Relaxed structures: F-43m GaN(110) on I-42d SiO2(101)

6 cells of GaN(110) on 4 of SiO2(101), with [001] along [10-1]; the film is strained by +2.4% and −2.3% in the plane and +0.5% along its normal. The learned potential PET-MAD placed the film on the substrate, for up to three pairs of terminations. DFT then relaxed up to 6 Å on each side of the interface, with the rest of the substrate held and the rest of the film rigid, and the same atoms of each slab alone.

The interface (72 Ga, 72 N, 80 O and 40 Si atoms), relaxed in r2SCAN+rVV10:
264
Lattice="0 8.7825 0 -9.7713 0 0 0 0 53.76" pbc="T T F"
O -6.301 1.858 7.267
O -1.416 1.858 7.267
O -8.237 0.347 8.58
O -3.351 0.347 8.58
Si -6.86 1.29 8.562
Si -1.975 1.29 8.562
O -5.907 0.23 9.459
O -1.021 0.23 9.459
Si -9.273 8.667 9.651
Si -4.388 8.667 9.651
O -7.193 2.36 9.823
O -2.308 2.36 9.823
O -9.215 7.126 10.164
O -4.329 7.126 10.164
O -8.851 0.889 11.258
O -3.965 0.889 11.258
Si -7.548 2.092 11.33
Si -2.662 2.092 11.33
O -6.272 5.453 11.34
O -1.387 5.453 11.34
Si -5.048 6.504 11.493
Si -0.163 6.504 11.493
O -7.99 3.452 12.062
O -3.104 3.452 12.062
O -6.383 1.499 12.282
O -1.498 1.499 12.282
O -5.637 7.805 12.275
O -0.752 7.805 12.275
Si -7.429 4.955 12.381
Si -2.543 4.955 12.381
O -8.734 5.882 12.352
O -3.848 5.882 12.352
Si -5.133 0.527 12.466
Si -0.247 0.527 12.466
O -9.244 0.708 13.861
O -4.359 0.708 13.861
O -6.801 5.099 13.861
O -1.916 5.099 13.861
Si -4.886 0.629 15.384
Si 0 0.629 15.384
Si -7.329 5.02 15.384
Si -2.443 5.02 15.384
O -8.55 3.969 15.453
O -3.664 3.969 15.453
O -6.107 8.36 15.453
O -1.221 8.36 15.453
O -5.413 2.066 15.891
O -0.527 2.066 15.891
O -7.856 6.458 15.891
O -2.97 6.458 15.891
O -8.55 0.164 16.329
O -3.664 0.164 16.329
O -6.107 4.555 16.329
O -1.221 4.555 16.329
Si -4.886 3.504 16.399
Si 0 3.504 16.399
Si -7.329 7.895 16.399
Si -2.443 7.895 16.399
O -9.244 3.425 17.921
O -4.359 3.425 17.921
O -6.801 7.816 17.921
O -1.916 7.816 17.921
Si -4.886 3.347 19.444
Si 0 3.347 19.444
Si -7.329 7.738 19.444
Si -2.443 7.738 19.444
O -6.107 2.295 19.513
O -1.221 2.295 19.513
O -8.55 6.687 19.513
O -3.664 6.687 19.513
O -7.856 0.393 19.951
O -2.97 0.393 19.951
O -5.413 4.784 19.951
O -0.527 4.784 19.951
O -8.55 2.882 20.389
O -3.664 2.882 20.389
O -6.107 7.273 20.389
O -1.221 7.273 20.389
Si -7.329 1.831 20.459
Si -2.443 1.831 20.459
Si -4.886 6.222 20.459
Si 0 6.222 20.459
O -6.801 1.752 21.981
O -1.916 1.752 21.981
O -9.244 6.143 21.981
O -4.359 6.143 21.981
O -3.626 0.678 23.437
Si -2.421 1.743 23.501
Si -9.702 6.082 23.537
Si -4.804 6.096 23.526
Si -7.243 1.643 23.551
O -5.963 4.979 23.671
O -1.093 4.989 23.767
O -8.436 0.597 23.856
O -7.79 3.109 23.98
O -5.375 7.536 23.961
O -0.47 7.521 24.011
O -2.92 3.166 24.091
O -5.96 1.236 24.436
O -1.162 1.288 24.368
O -8.412 5.644 24.414
O -3.548 5.694 24.44
Si -4.747 0.16 24.465
Si -7.26 4.532 24.488
Si -0.036 0.177 24.614
Si -2.391 4.594 24.652
O -3.961 8.724 25.86
O -6.829 4.357 26.07
O -9.739 0.083 26.218
O -2.037 4.598 26.232
O -5.468 1.35 27.281
Si -4.65 8.682 27.335
Si -7.337 3.718 27.417
O -8.364 2.556 27.497
O -5.272 7.184 27.477
O -1.835 7.239 27.526
Si -0.378 7.954 27.487
O -2.214 2.419 27.58
O -8.959 6.87 27.574
Si -2.157 3.991 27.728
N -3.559 4.748 28.716
Ga -5.313 5.859 28.717
N -7.03 4.68 28.779
N -0.842 4.652 28.829
N -3.857 0.237 28.918
N -0.486 0.273 28.89
Ga -2.21 1.231 28.944
Ga -8.886 5.685 28.909
Ga -8.641 1.351 28.954
Ga -2.18 6.148 28.963
Ga -5.598 1.33 29.119
N -7.148 0.318 29.176
Ga -3.757 3.625 30.419
N -2.217 2.425 30.507
N -8.745 2.578 30.497
N -5.427 2.616 30.51
Ga -7.097 3.609 30.519
Ga -0.647 3.565 30.482
N -8.752 6.754 30.524
N -5.44 6.775 30.458
Ga -7.111 7.867 30.512
Ga -3.884 7.958 30.524
N -2.183 7.002 30.622
Ga -0.5 7.992 30.556
N -7.079 0.274 32.133
N -3.861 0.303 32.104
N -0.539 0.325 32.118
Ga -8.681 1.408 32.09
Ga -5.473 1.4 32.11
Ga -2.212 1.366 32.117
N -7.086 4.688 32.11
N -3.797 4.683 32.069
N -0.604 4.665 32.102
Ga -8.739 5.725 32.144
Ga -5.44 5.743 32.091
Ga -2.193 5.785 32.133
N -8.709 2.497 33.704
N -5.454 2.502 33.704
N -2.204 2.48 33.705
Ga -7.083 3.575 33.712
Ga -3.82 3.579 33.688
Ga -0.578 3.562 33.704
N -8.717 6.874 33.706
N -5.453 6.864 33.689
N -2.198 6.898 33.716
Ga -7.081 7.96 33.712
Ga -3.84 7.967 33.704
Ga -0.561 7.973 33.708
N -7.084 0.293 35.299
N -3.827 0.293 35.299
N -0.57 0.293 35.299
Ga -8.713 1.379 35.299
Ga -5.456 1.379 35.299
Ga -2.199 1.379 35.299
N -7.084 4.684 35.299
N -3.827 4.684 35.299
N -0.57 4.684 35.299
Ga -8.713 5.77 35.299
Ga -5.456 5.77 35.299
Ga -2.199 5.77 35.299
N -8.713 2.489 36.897
N -5.456 2.489 36.897
N -2.199 2.489 36.897
Ga -7.084 3.575 36.897
Ga -3.827 3.575 36.897
Ga -0.57 3.575 36.897
N -8.713 6.88 36.897
N -5.456 6.88 36.897
N -2.199 6.88 36.897
Ga -7.084 7.966 36.897
Ga -3.827 7.966 36.897
Ga -0.57 7.966 36.897
N -7.084 0.293 38.495
N -3.827 0.293 38.495
N -0.57 0.293 38.495
Ga -8.713 1.379 38.495
Ga -5.456 1.379 38.495
Ga -2.199 1.379 38.495
N -7.084 4.684 38.495
N -3.827 4.684 38.495
N -0.57 4.684 38.495
Ga -8.713 5.77 38.495
Ga -5.456 5.77 38.495
Ga -2.199 5.77 38.495
N -8.713 2.489 40.093
N -5.456 2.489 40.093
N -2.199 2.489 40.093
Ga -7.084 3.575 40.093
Ga -3.827 3.575 40.093
Ga -0.57 3.575 40.093
N -8.713 6.88 40.093
N -5.456 6.88 40.093
N -2.199 6.88 40.093
Ga -7.084 7.966 40.093
Ga -3.827 7.966 40.093
Ga -0.57 7.966 40.093
N -7.084 0.293 41.691
N -3.827 0.293 41.691
N -0.57 0.293 41.691
Ga -8.713 1.379 41.691
Ga -5.456 1.379 41.691
Ga -2.199 1.379 41.691
N -7.084 4.684 41.691
N -3.827 4.684 41.691
N -0.57 4.684 41.691
Ga -8.713 5.77 41.691
Ga -5.456 5.77 41.691
Ga -2.199 5.77 41.691
N -8.712 2.479 43.293
N -5.455 2.479 43.293
N -2.198 2.479 43.293
Ga -7.083 3.566 43.268
Ga -3.826 3.566 43.268
Ga -0.569 3.566 43.268
N -8.712 6.87 43.293
N -5.455 6.87 43.293
N -2.198 6.87 43.293
Ga -7.083 7.957 43.268
Ga -3.826 7.957 43.268
Ga -0.569 7.957 43.268
N -7.083 0.301 44.889
N -3.826 0.301 44.889
N -0.569 0.301 44.889
Ga -8.711 1.363 44.924
Ga -5.454 1.363 44.924
Ga -2.197 1.363 44.924
N -7.083 4.692 44.889
N -3.826 4.692 44.889
N -0.569 4.692 44.889
Ga -8.711 5.754 44.924
Ga -5.454 5.754 44.924
Ga -2.197 5.754 44.924
Ga -7.083 3.356 46.279
Ga -3.825 3.356 46.279
Ga -0.568 3.356 46.279
Ga -7.083 7.748 46.279
Ga -3.825 7.748 46.279
Ga -0.568 7.748 46.279
N -8.71 2.504 46.493
N -5.454 2.504 46.493
N -2.196 2.504 46.493
N -8.71 6.895 46.493
N -5.454 6.895 46.493
N -2.196 6.895 46.493

The strained slab of F-43m GaN(110) alone (72 Ga and 72 N atoms), relaxed in r2SCAN+rVV10:
144
Lattice="0 8.7825 0 -9.7713 0 0 0 0 30.72" pbc="T T F"
N -7.087 0.309 6.561
N -3.83 0.309 6.561
N -0.573 0.309 6.561
N -7.087 4.7 6.561
N -3.83 4.7 6.561
N -0.573 4.7 6.561
Ga -8.716 1.165 6.773
Ga -5.458 1.165 6.773
Ga -2.201 1.165 6.773
Ga -8.716 5.556 6.773
Ga -5.458 5.556 6.773
Ga -2.201 5.556 6.773
Ga -7.087 3.564 8.133
Ga -3.83 3.564 8.133
Ga -0.573 3.564 8.133
Ga -7.087 7.955 8.133
Ga -3.83 7.955 8.133
Ga -0.573 7.955 8.133
N -8.716 2.503 8.166
N -5.459 2.503 8.166
N -2.202 2.503 8.166
N -8.716 6.895 8.166
N -5.459 6.894 8.166
N -2.201 6.895 8.166
N -7.087 0.291 9.768
N -3.83 0.291 9.768
N -0.573 0.291 9.768
Ga -8.716 1.376 9.785
Ga -5.459 1.376 9.785
Ga -2.202 1.376 9.785
N -7.087 4.682 9.768
N -3.83 4.682 9.768
N -0.573 4.682 9.768
Ga -8.716 5.768 9.785
Ga -5.459 5.768 9.785
Ga -2.202 5.768 9.785
N -8.716 2.494 11.369
N -5.459 2.494 11.369
N -2.202 2.494 11.369
Ga -7.088 3.579 11.363
Ga -3.831 3.579 11.363
Ga -0.574 3.579 11.363
N -8.716 6.885 11.369
N -5.459 6.885 11.369
N -2.202 6.885 11.369
Ga -7.088 7.97 11.363
Ga -3.831 7.97 11.363
Ga -0.574 7.97 11.363
N -7.088 0.295 12.962
N -3.831 0.295 12.962
N -0.574 0.295 12.962
Ga -8.717 1.381 12.962
Ga -5.46 1.381 12.962
Ga -2.202 1.381 12.962
N -7.088 4.686 12.962
N -3.831 4.686 12.962
N -0.574 4.686 12.962
Ga -8.717 5.772 12.962
Ga -5.46 5.772 12.962
Ga -2.202 5.772 12.962
N -8.716 2.491 14.56
N -5.459 2.491 14.56
N -2.202 2.491 14.56
Ga -7.088 3.576 14.56
Ga -3.831 3.576 14.56
Ga -0.574 3.576 14.56
N -8.716 6.882 14.56
N -5.459 6.882 14.56
N -2.202 6.882 14.56
Ga -7.088 7.968 14.56
Ga -3.831 7.968 14.56
Ga -0.574 7.968 14.56
N -7.088 0.295 16.158
N -3.831 0.295 16.158
N -0.574 0.295 16.158
Ga -8.717 1.381 16.158
Ga -5.46 1.381 16.158
Ga -2.202 1.381 16.158
N -7.088 4.686 16.158
N -3.831 4.686 16.158
N -0.574 4.686 16.158
Ga -8.717 5.772 16.158
Ga -5.46 5.772 16.158
Ga -2.202 5.772 16.158
N -8.716 2.491 17.756
N -5.459 2.491 17.756
N -2.202 2.491 17.756
Ga -7.088 3.576 17.756
Ga -3.831 3.576 17.756
Ga -0.574 3.576 17.756
N -8.716 6.882 17.756
N -5.459 6.882 17.756
N -2.202 6.882 17.756
Ga -7.088 7.968 17.756
Ga -3.831 7.968 17.756
Ga -0.574 7.968 17.756
N -7.088 0.295 19.354
N -3.831 0.295 19.354
N -0.574 0.295 19.354
Ga -8.717 1.381 19.355
Ga -5.46 1.381 19.355
Ga -2.202 1.381 19.355
N -7.088 4.686 19.354
N -3.831 4.686 19.354
N -0.574 4.686 19.354
Ga -8.717 5.772 19.355
Ga -5.46 5.772 19.355
Ga -2.202 5.772 19.355
Ga -7.087 3.568 20.932
Ga -3.83 3.568 20.932
Ga -0.573 3.568 20.932
Ga -7.087 7.959 20.932
Ga -3.83 7.959 20.932
Ga -0.573 7.959 20.932
N -8.716 2.481 20.957
N -5.459 2.481 20.957
N -2.202 2.481 20.957
N -8.716 6.872 20.957
N -5.459 6.872 20.957
N -2.202 6.872 20.957
N -7.087 0.303 22.552
N -3.829 0.303 22.552
N -0.572 0.303 22.552
Ga -8.715 1.365 22.587
Ga -5.458 1.365 22.587
Ga -2.201 1.365 22.587
N -7.087 4.694 22.552
N -3.829 4.694 22.552
N -0.572 4.694 22.552
Ga -8.715 5.756 22.587
Ga -5.458 5.756 22.587
Ga -2.201 5.756 22.587
Ga -7.086 3.358 23.942
Ga -3.829 3.358 23.942
Ga -0.572 3.358 23.942
Ga -7.086 7.75 23.942
Ga -3.829 7.75 23.942
Ga -0.572 7.75 23.942
N -8.714 2.506 24.157
N -5.457 2.506 24.157
N -2.2 2.506 24.157
N -8.714 6.897 24.157
N -5.457 6.897 24.157
N -2.2 6.897 24.157

The interface (72 Ga, 72 N, 80 O and 40 Si atoms), relaxed in r2SCAN+rVV10:
264
Lattice="0 8.7825 0 -9.7713 0 0 0 0 51.84" pbc="T T F"
O -6.796 2.514 6.763
O -1.91 2.514 6.763
Si -7.369 2.222 8.155
Si -2.483 2.222 8.155
O -8.608 1.141 8.332
O -3.722 1.141 8.332
O -6.225 5.538 8.364
O -1.339 5.538 8.364
Si -5.154 6.591 8.818
Si -0.268 6.591 8.818
O -8.03 3.575 8.94
O -3.144 3.575 8.94
O -5.521 8.094 8.853
O -0.635 8.094 8.853
O -8.594 6.148 9.19
O -3.708 6.148 9.19
Si -4.936 0.843 9.312
Si -0.05 0.843 9.312
O -6.236 1.757 9.301
O -1.35 1.757 9.301
Si -7.444 4.968 9.33
Si -2.558 4.968 9.33
O -9.269 0.658 10.823
O -4.383 0.658 10.823
O -6.816 5.136 10.81
O -1.931 5.136 10.81
Si -4.886 0.629 12.357
Si 0 0.629 12.357
O -8.55 3.969 12.426
O -3.664 3.969 12.426
Si -7.329 5.02 12.357
Si -2.443 5.02 12.357
O -6.107 8.36 12.426
O -1.221 8.36 12.426
O -5.413 2.066 12.864
O -0.527 2.066 12.864
O -7.856 6.458 12.864
O -2.97 6.458 12.864
O -8.55 0.164 13.302
O -3.664 0.164 13.302
O -6.107 4.555 13.302
O -1.221 4.555 13.302
Si -4.886 3.504 13.372
Si 0 3.504 13.372
Si -7.329 7.895 13.372
Si -2.443 7.895 13.372
O -9.244 3.425 14.894
O -4.359 3.425 14.894
O -6.801 7.816 14.894
O -1.916 7.816 14.894
Si -4.886 3.347 16.416
Si 0 3.347 16.416
Si -7.329 7.738 16.416
Si -2.443 7.738 16.416
O -6.107 2.295 16.486
O -1.221 2.295 16.486
O -8.55 6.687 16.486
O -3.664 6.687 16.486
O -7.856 0.393 16.924
O -2.97 0.393 16.924
O -5.413 4.784 16.924
O -0.527 4.784 16.924
Si -7.329 1.831 17.431
Si -2.443 1.831 17.431
O -8.55 2.882 17.362
O -3.664 2.882 17.362
Si -4.886 6.222 17.431
Si 0 6.222 17.431
O -6.107 7.273 17.362
O -1.221 7.273 17.362
O -6.801 1.752 18.954
O -1.916 1.752 18.954
O -9.244 6.143 18.954
O -4.359 6.143 18.954
O -8.55 0.622 20.546
O -3.664 0.622 20.546
Si -7.329 1.673 20.476
Si -2.443 1.673 20.476
O -6.107 5.013 20.546
O -1.221 5.013 20.546
Si -4.886 6.065 20.476
Si 0 6.065 20.476
O -7.856 3.111 20.984
O -2.97 3.111 20.984
O -5.413 7.502 20.984
O -0.527 7.502 20.984
O -6.106 1.198 21.433
O -1.227 1.204 21.43
O -8.541 5.595 21.426
O -3.656 5.634 21.386
Si -4.889 0.137 21.546
Si -0.005 0.159 21.476
Si -7.308 4.545 21.49
Si -2.461 4.56 21.487
O -9.259 0.108 23.015
O -6.607 4.505 22.955
O -2.042 4.535 23.011
O -4.555 8.684 23.159
O -8.65 3.562 24.017
O -4.066 3.397 24.095
Si -7.367 4.502 24.372
Si -0.009 0.218 24.519
Si -2.832 4.441 24.479
Si -4.948 0.069 24.729
O -7.809 6.043 24.655
O -3.088 6.093 24.739
O -1.28 8.042 24.759
O -5.448 1.571 24.995
O -0.282 1.707 25.048
Si -0.013 3.324 25.171
O -1.442 4.014 25.23
O -6.153 7.931 25.359
Si -4.86 3.064 25.563
O -6.293 4.064 25.601
Si -2.413 7.26 25.6
O -8.668 8.444 25.559
Si -7.599 7.24 25.708
O -3.589 8.517 25.732
O -3.669 4.106 26.179
O -9.039 4.139 26.35
N -1.771 6.551 27.136
N -4.883 2.159 27.308
Ga -9.768 5.472 27.331
N -7.97 6.533 27.271
Ga -6.419 5.328 27.446
Ga -3.263 1.09 27.452
N -8.135 1.946 27.477
N -1.632 1.965 27.477
Ga -3.371 5.346 27.502
N -4.905 6.383 27.484
Ga -9.764 1.112 27.564
Ga -6.499 1.172 27.562
Ga -8.207 3.193 28.914
Ga -8.093 7.591 28.947
Ga -1.686 7.583 28.909
N -3.309 8.644 28.949
Ga -4.865 3.201 28.996
Ga -1.627 3.169 28.954
N -6.546 4.205 28.978
N -0.044 4.361 28.955
Ga -4.904 7.521 28.965
N -0.007 8.548 28.953
N -6.476 8.66 28.983
N -3.233 4.242 29.062
N -8.139 6.46 30.538
N -1.663 6.481 30.53
Ga -6.543 1.003 30.588
Ga -3.263 0.976 30.569
Ga -0.016 0.951 30.576
N -8.187 2.074 30.568
N -4.896 2.063 30.567
N -1.625 2.052 30.586
Ga -6.525 5.358 30.577
Ga -3.273 5.378 30.616
Ga -0.026 5.403 30.571
N -4.906 6.443 30.609
Ga -8.175 3.174 32.164
Ga -4.901 3.174 32.173
Ga -1.639 3.169 32.168
N -6.537 4.248 32.168
N -3.269 4.249 32.188
N -0.022 4.278 32.16
Ga -8.154 7.557 32.16
Ga -4.909 7.567 32.173
Ga -1.653 7.566 32.16
N -0.015 8.632 32.169
N -6.536 8.656 32.166
N -3.278 8.652 32.164
Ga -6.534 0.978 33.763
Ga -3.276 0.978 33.763
Ga -0.019 0.978 33.763
N -8.162 2.064 33.763
N -4.905 2.064 33.763
N -1.648 2.064 33.763
Ga -6.534 5.369 33.763
Ga -3.276 5.369 33.763
Ga -0.019 5.369 33.763
N -8.162 6.455 33.763
N -4.905 6.455 33.763
N -1.648 6.455 33.763
Ga -8.162 3.174 35.361
Ga -4.905 3.174 35.361
Ga -1.648 3.174 35.361
N -6.534 4.259 35.361
N -3.276 4.259 35.361
N -0.019 4.259 35.361
Ga -8.162 7.565 35.361
Ga -4.905 7.565 35.361
Ga -1.648 7.565 35.361
N -6.534 8.651 35.361
N -3.276 8.651 35.361
N -0.019 8.651 35.361
Ga -6.534 0.978 36.959
Ga -3.276 0.978 36.959
Ga -0.019 0.978 36.959
N -8.162 2.064 36.959
N -4.905 2.064 36.959
N -1.648 2.064 36.959
Ga -6.534 5.369 36.959
Ga -3.276 5.369 36.959
Ga -0.019 5.369 36.959
N -8.162 6.455 36.959
N -4.905 6.455 36.959
N -1.648 6.455 36.959
Ga -8.162 3.174 38.557
Ga -4.905 3.174 38.557
Ga -1.648 3.174 38.557
N -6.534 4.259 38.557
N -3.276 4.259 38.557
N -0.019 4.259 38.557
Ga -8.162 7.565 38.557
Ga -4.905 7.565 38.557
Ga -1.648 7.565 38.557
N -6.534 8.651 38.557
N -3.276 8.651 38.557
N -0.019 8.651 38.557
Ga -6.534 0.978 40.156
Ga -3.276 0.978 40.156
Ga -0.019 0.978 40.156
N -8.162 2.064 40.155
N -4.905 2.064 40.155
N -1.648 2.064 40.155
Ga -6.534 5.369 40.156
Ga -3.276 5.369 40.156
Ga -0.019 5.369 40.156
N -8.162 6.455 40.155
N -4.905 6.455 40.155
N -1.648 6.455 40.155
Ga -8.161 3.182 41.733
Ga -4.904 3.182 41.733
Ga -1.647 3.182 41.733
Ga -8.161 7.574 41.733
Ga -4.904 7.574 41.733
Ga -1.647 7.574 41.733
N -6.533 4.269 41.758
N -3.276 4.269 41.758
N -0.019 4.269 41.758
N -6.533 8.66 41.758
N -3.276 8.66 41.758
N -0.019 8.66 41.758
Ga -6.532 0.994 43.389
Ga -3.275 0.994 43.389
Ga -0.018 0.994 43.389
N -8.161 2.056 43.353
N -4.904 2.056 43.353
N -1.646 2.056 43.353
Ga -6.532 5.386 43.389
Ga -3.275 5.386 43.389
Ga -0.018 5.386 43.389
N -8.161 6.447 43.353
N -4.904 6.447 43.353
N -1.646 6.447 43.353
Ga -8.16 3.392 44.743
Ga -4.903 3.392 44.743
Ga -1.646 3.392 44.743
Ga -8.16 7.783 44.743
Ga -4.903 7.783 44.743
Ga -1.646 7.783 44.743
N -6.531 4.244 44.958
N -3.274 4.244 44.958
N -0.017 4.244 44.958
N -6.531 8.636 44.958
N -3.274 8.636 44.958
N -0.017 8.636 44.958
